Relaxed surfaces of Cs3Pd3GaIn4 (P-6m2)

Miller indices refer to the conventional cell with roughly a = 5.4 Å, c = 18.0 Å. A slab's termination, or an adsorbate's site, needn't be the most stable one. Unless it was free, the lattice is the bulk crystal's, which may come from another functional.

A (0001) slab (3 Cs, 1 Ga, 4 In and 3 Pd atoms), relaxed in r2SCAN+rVV10 with the first 6 atoms held:
11
Lattice="5.3796 0 0 -2.6898 4.6588 0 0 0 30.0908" pbc="T T F"
Ga 0 0 12.87
Pd 2.69 0 12.87
Pd -1.345 2.33 12.87
Pd 1.345 2.33 12.87
In 2.69 1.553 15.17
In 0 3.106 15.172
Cs 0 0 8.249
In 2.69 1.553 10.568
In 0 3.106 10.568
Cs 0 0 17.578
Cs 0 3.106 22.075

A (21-33) slab (21 Cs, 7 Ga, 28 In and 21 Pd atoms), relaxed in r2SCAN+rVV10 with the first 28 atoms held:
77
Lattice="14.233 0 0 1.0166 18.8189 0 0 0 28.0117" pbc="T T F"
In 1.017 18.72 11.735
Cs 13.216 11.362 12.029
In 10.166 13.81 12.134
Pd 1.525 16.1 12.498
Pd 8.641 16.1 12.498
In 7.116 18.392 12.863
Cs 3.05 2.02 12.967
Cs 11.183 6.526 13.061
In 2.033 13.479 13.26
Pd 6.1 15.853 13.343
Ga 13.216 15.853 13.343
In 10.166 18.226 13.425
Cs 8.133 10.867 13.72
In 5.083 13.316 13.824
Pd 3.558 15.606 14.188
Pd 10.675 15.606 14.188
In 2.033 17.898 14.553
Cs 12.2 1.526 14.657
Cs 6.1 6.032 14.752
In 11.183 12.985 14.95
Pd 1.017 15.359 15.033
Ga 8.133 15.359 15.033
In 5.083 17.731 15.116
Cs 3.05 10.373 15.41
In 14.233 12.822 15.514
Pd 5.592 15.112 15.879
Pd 12.708 15.112 15.878
In 11.183 17.404 16.243
Cs 5.064 18.144 6.184
Cs 10.186 15.63 6.323
In 8.622 0.063 8.066
Cs 12.841 1.468 8.25
Ga 13.839 16.708 8.42
Pd 7.53 17.376 8.369
In 6.34 14.938 8.54
In 3.164 14.848 8.598
Cs 9.099 12.114 8.855
Pd 11.521 17.288 9.076
Pd 4.507 16.974 9.33
Pd 1.774 16.911 9.613
In 2.151 0.399 9.705
In 12.086 14.552 9.746
In 5.23 0.334 9.934
Ga 9.179 16.743 10.136
Cs 4.089 11.767 10.385
In 0.884 14.278 10.449
Pd 6.628 16.553 10.805
Pd 13.671 16.618 10.903
Cs 8.122 2.514 11.123
In 11.137 0.085 11.212
In 7.069 13.942 11.52
Ga 4.078 16.318 11.748
Pd 11.181 16.342 11.659
Cs 7.106 0.863 16.496
Ga 2.954 14.926 16.628
Pd 10.02 14.918 16.642
In 5.99 12.483 16.748
In 14.306 17.174 16.966
In 9.048 12.4 17.22
Cs 2.127 1.015 17.642
Cs 11.945 10.178 17.747
Pd 7.507 14.569 17.684
Pd 14.812 14.58 17.68
Ga 12.201 14.236 18.097
In 5.865 16.757 18.104
In 1.002 11.732 18.238
Pd 4.629 14.346 18.331
In 8.989 16.58 18.597
Cs 2.797 8.029 18.933
In 4.061 11.756 18.941
Pd 10.042 14.078 19.195
Pd 2.323 13.676 19.546
In 13.835 13.807 20.208
Cs 12.175 17.339 20.215
Cs 2.577 16.645 20.345
Cs 7.133 13.451 20.852
Cs 1.86 11.679 22.189

A (10-13) slab (9 Cs, 3 Ga, 12 In and 9 Pd atoms), relaxed in r2SCAN+rVV10 with the first 16 atoms held:
33
Lattice="5.3796 0 0 2.6898 22.8383 0 0 0 28.2273" pbc="T T F"
Cs 5.38 3.341 11.875
In 2.69 11.514 12.308
Pd 2.69 14.285 12.489
Ga 5.38 14.285 12.489
In 2.69 17.055 12.668
Cs 2.69 7.733 13.309
In 5.38 10.565 13.537
Pd 4.034 12.86 14.331
Pd 6.725 12.86 14.331
In 2.69 15.155 15.126
Cs 5.38 17.986 15.352
Cs 2.69 0.49 15.559
In 5.38 8.663 15.993
Ga 2.69 11.434 16.173
Pd 5.38 11.434 16.173
In 5.38 14.204 16.353
Cs 2.69 5.878 7.876
Cs 2.69 17.554 8.258
In 5.38 14.137 8.896
Cs 5.38 10.374 9.633
In 2.69 13.359 9.802
Pd 4.05 15.673 10.637
Pd 6.709 15.673 10.637
In 5.38 17.785 11.607
In 2.69 7.702 17.204
Pd 1.355 10.032 17.997
Pd 4.025 10.032 17.997
Cs 5.38 5.366 18.555
In 5.38 12.299 18.855
Cs 2.69 14.98 19.102
Pd 2.69 8.477 19.818
Ga 5.38 8.751 19.75
In 2.69 11.193 20.113

A (10-12) slab (9 Cs, 3 Ga, 12 In and 9 Pd atoms), relaxed in r2SCAN+rVV10 with the first 11 atoms held:
33
Lattice="5.3796 0 0 0 20.324 0 0 0 28.4768" pbc="T T F"
In 0 11.158 12.33
Cs 2.69 3.042 13.386
In 2.69 10.448 13.711
Cs 0 7.622 14.001
Pd 1.345 12.849 14.076
Pd 4.035 12.849 14.076
Cs 2.69 18.075 14.151
In 0 15.25 14.441
In 2.69 14.537 15.821
Ga 0 11.781 16.146
Pd 2.69 11.78 16.146
Cs 0 16.032 7.112
In 2.69 13.187 8.525
In 0 12.584 9.553
Cs 2.69 9.637 9.895
Cs 0 20.206 9.896
Pd 1.37 15.006 10.004
Pd 4.01 15.006 10.004
In 2.69 17.369 10.203
In 0 16.745 11.629
Pd 0 13.929 12.033
Ga 2.69 13.915 12.036
In 2.69 8.915 16.553
Cs 0 4.517 17.554
In 0 8.255 18.215
Pd 1.33 10.713 18.174
Pd 4.05 10.713 18.174
Cs 0 15.931 18.326
In 2.69 13.157 18.584
In 0 12.452 19.901
Ga 2.69 10.186 20.247
Pd 0 9.805 20.436
Cs 2.69 6.909 21.125

A (30-32) slab (21 Cs, 7 Ga, 28 In and 21 Pd atoms), relaxed in r2SCAN+rVV10 with the first 31 atoms held:
77
Lattice="5.3796 0 0 0 54.9822 0 0 0 27.0931" pbc="T T F"
Pd 1.345 17.406 11.626
Pd 4.034 17.406 11.626
Cs 0 30.99 11.598
Cs 2.69 3.822 11.654
In 0 15.008 12.001
In 0 51.661 12.001
Cs 2.69 26.438 12.391
Ga 0 35.602 12.391
Pd 2.69 35.602 12.392
In 0 1.216 12.781
In 0 19.542 12.781
Cs 2.69 12.4 13.129
Cs 0 40.214 13.184
Pd 1.345 53.798 13.156
Pd 4.035 53.798 13.156
In 2.69 33.07 13.532
In 2.69 51.399 13.532
Cs 0 7.848 13.922
Pd 0 17.011 13.922
Ga 2.69 17.012 13.922
In 2.69 0.951 14.312
In 2.69 37.608 14.312
Cs 2.69 21.624 14.715
Pd 1.345 35.207 14.687
Pd 4.034 35.207 14.687
Cs 0 48.791 14.659
In 0 14.479 15.062
In 0 32.809 15.062
Cs 2.69 44.239 15.452
Ga 0 53.403 15.452
Pd 2.69 53.403 15.453
Cs 2.69 4.127 6.234
Cs 2.69 36.608 7.113
Cs 0 14.83 7.803
In 2.69 0.782 7.927
In 0 54.651 8.133
In 0 2.949 8.548
Cs 0 21.418 9.114
Cs 2.69 51.553 9.106
In 0 33.888 9.215
Cs 0 42.023 9.201
Pd 2.69 17.858 9.263
Ga 0 17.871 9.509
In 0 38.329 9.71
Pd 1.325 36.028 10.138
Pd 4.055 36.028 10.138
Pd 1.336 1.364 10.246
Pd 4.044 1.364 10.246
In 2.69 15.331 10.391
In 2.69 33.6 10.402
Pd 0 53.957 10.715
In 2.69 38.232 11.131
In 2.69 19.793 11.212
Ga 2.69 54.458 11.166
In 0 19.082 15.83
In 0 37.315 15.931
Cs 0 3.217 16.213
Pd 1.364 16.636 16.169
Pd 4.015 16.636 16.169
Cs 2.69 30.394 16.523
Ga 2.69 34.562 16.745
In 2.69 50.834 16.676
In 2.69 14.333 16.994
Pd 0 34.82 17.068
In 2.69 0.494 17.385
Cs 2.69 10.583 17.392
In 2.69 18.826 17.353
Pd 1.33 53.049 17.704
Pd 4.049 53.049 17.704
In 0 50.76 17.945
Ga 0 16.562 18.28
In 0 32.618 18.32
In 0 0.206 18.555
Pd 2.69 16.466 18.654
Cs 2.69 37.432 18.684
Cs 0 19.629 19.947
Cs 0 13.83 20.268

A (10-11) slab (9 Cs, 3 Ga, 12 In and 9 Pd atoms), relaxed in r2SCAN+rVV10 with the first 11 atoms held:
33
Lattice="5.3796 0 0 2.6898 18.6535 0 0 0 29.1617" pbc="T T F"
Pd 2.69 17.49 12.702
Ga 5.38 17.49 12.701
In 2.69 14.873 13.63
Cs 2.69 3.368 13.87
In 5.38 0.678 14.78
Pd 4.034 16.908 14.957
Pd 6.725 16.908 14.957
In 5.38 14.487 15.134
Cs 2.69 11.795 16.044
In 2.69 0.288 16.283
Cs 5.38 7.194 16.461
Cs 5.405 2.816 7.146
Pd 5.38 18.602 8.132
Ga 2.664 18.275 8.359
In 5.365 16.091 9.162
In 2.69 1.906 10.025
Cs 2.871 5.782 10.496
Pd 4.031 18.136 10.493
Pd 6.696 18.129 10.511
In 2.681 15.65 10.607
Cs 5.377 12.965 11.448
In 5.375 1.575 11.716
Ga 2.674 16.355 17.059
Pd 5.494 16.285 17.258
In 5.202 13.672 18.193
Cs 5.255 2.341 18.344
Pd 3.663 15.717 19.206
In 5.092 18.13 19.29
In 2.466 13.335 19.684
Pd 6.392 15.595 19.746
In 7.757 17.782 20.376
Cs 5.194 10.606 20.502
Cs 4.771 15.346 22.525

A (10-11) slab (15 Cs, 5 Ga, 20 In and 15 Pd atoms), relaxed in r2SCAN+rVV10 with the first 11 atoms held:
55
Lattice="5.3796 0 0 2.6898 18.6535 0 0 0 38.1841" pbc="T T F"
Ga 2.69 16.326 17.212
Pd 5.38 16.326 17.213
In 5.38 13.709 18.141
Cs 5.38 2.204 18.381
In 5.38 18.168 19.291
Pd 4.035 15.745 19.468
Pd 6.724 15.745 19.468
In 2.69 13.323 19.645
Cs 5.38 10.631 20.555
In 2.69 17.778 20.794
Cs 2.69 6.03 20.972
Cs 3.994 17.212 5.42
Cs 5.233 3.321 7.929
Pd 2.556 0.132 8.056
Ga 7.65 18.471 8.346
In 5.263 16.195 8.909
In 2.513 1.85 10.143
Pd 3.749 18.124 10.277
In 2.513 15.687 10.532
Pd 6.403 18.043 10.65
Cs 5.242 13.128 11.374
In 5.189 1.494 11.7
Pd 2.728 17.509 12.679
Ga 5.218 17.5 12.756
In 2.582 14.909 13.566
Cs 2.545 3.346 13.702
In 5.267 0.714 14.714
Pd 6.542 16.958 14.823
In 5.278 14.519 15.1
Pd 3.842 16.901 15.074
Cs 2.634 11.874 16.015
Cs 5.305 7.258 16.227
In 2.597 0.297 16.26
Ga 5.337 15.185 21.605
Pd 2.774 15.162 21.763
In 2.55 12.563 22.672
Cs 2.623 0.922 22.943
Pd 6.361 14.609 23.744
In 2.545 16.911 23.878
In 5.234 12.124 24.179
Pd 3.671 14.442 24.305
Cs 2.614 9.416 25.034
In 5.22 16.497 25.415
Cs 5.353 4.722 25.623
Pd 5.523 13.885 26.246
Ga 2.637 13.82 26.423
In 5.357 11.191 27.222
Cs 7.961 18.45 27.521
Pd 3.991 13.201 28.442
In 5.334 15.641 28.433
Pd 6.704 13.151 28.584
In 2.68 10.832 28.819
Cs 5.373 8.112 29.518
In 2.64 15.262 29.587
Cs 5.254 12.802 31.578

A (20-21) slab (15 Cs, 5 Ga, 20 In and 15 Pd atoms), relaxed in r2SCAN+rVV10 with the first 18 atoms held:
55
Lattice="5.3796 0 0 2.6898 36.4238 0 0 0 27.75" pbc="T T F"
Cs 5.38 8.162 11.95
In 5.38 33.149 12.041
Cs 2.69 21.959 12.163
In 2.69 1.288 12.629
In 5.38 14.836 12.811
Cs 2.69 30.591 13.277
In 5.38 19.403 13.399
Pd 1.345 17.02 13.875
Pd 4.035 17.02 13.875
Ga 2.69 35.232 13.875
Pd 5.38 35.232 13.875
Cs 5.38 26.076 14.26
In 2.69 14.639 14.351
Cs 5.38 3.449 14.474
In 2.69 19.202 14.939
In 5.38 32.75 15.121
Cs 5.38 12.081 15.587
In 2.69 0.893 15.71
Cs 5.951 17.878 6.212
Cs 5.379 32.792 7.882
In 2.931 15.36 8.541
Cs 2.69 3.021 8.871
Pd 4.312 17.588 8.963
In 2.922 19.856 9.026
Pd 2.689 35.868 9.216
Pd 1.652 17.534 9.471
Ga 5.38 35.908 9.466
In 5.596 15.161 9.728
In 5.578 19.785 10.252
In 2.69 33.394 10.448
In 5.38 1.486 11.047
Cs 2.784 12.535 11.061
Pd 5.245 17.317 11.506
Pd 4.025 35.528 11.6
Pd 6.736 35.528 11.601
Ga 2.695 17.287 11.693
Ga 5.368 16.757 16.02
Pd 4.025 34.939 16.152
Pd 6.735 34.939 16.151
Pd 2.828 16.721 16.267
Cs 5.258 21.54 16.687
In 2.689 32.57 16.703
Cs 2.695 7.421 17.102
In 5.38 0.664 17.294
In 2.456 14.281 17.498
In 2.429 18.854 18.011
Pd 6.331 16.506 18.243
Ga 5.38 34.631 18.298
Pd 2.689 34.625 18.534
In 5.108 14.219 18.76
Pd 3.656 16.442 18.855
Cs 5.378 31.124 18.997
Cs 2.661 25.922 19.078
In 5.093 18.64 19.213
Cs 2.69 1.385 19.85
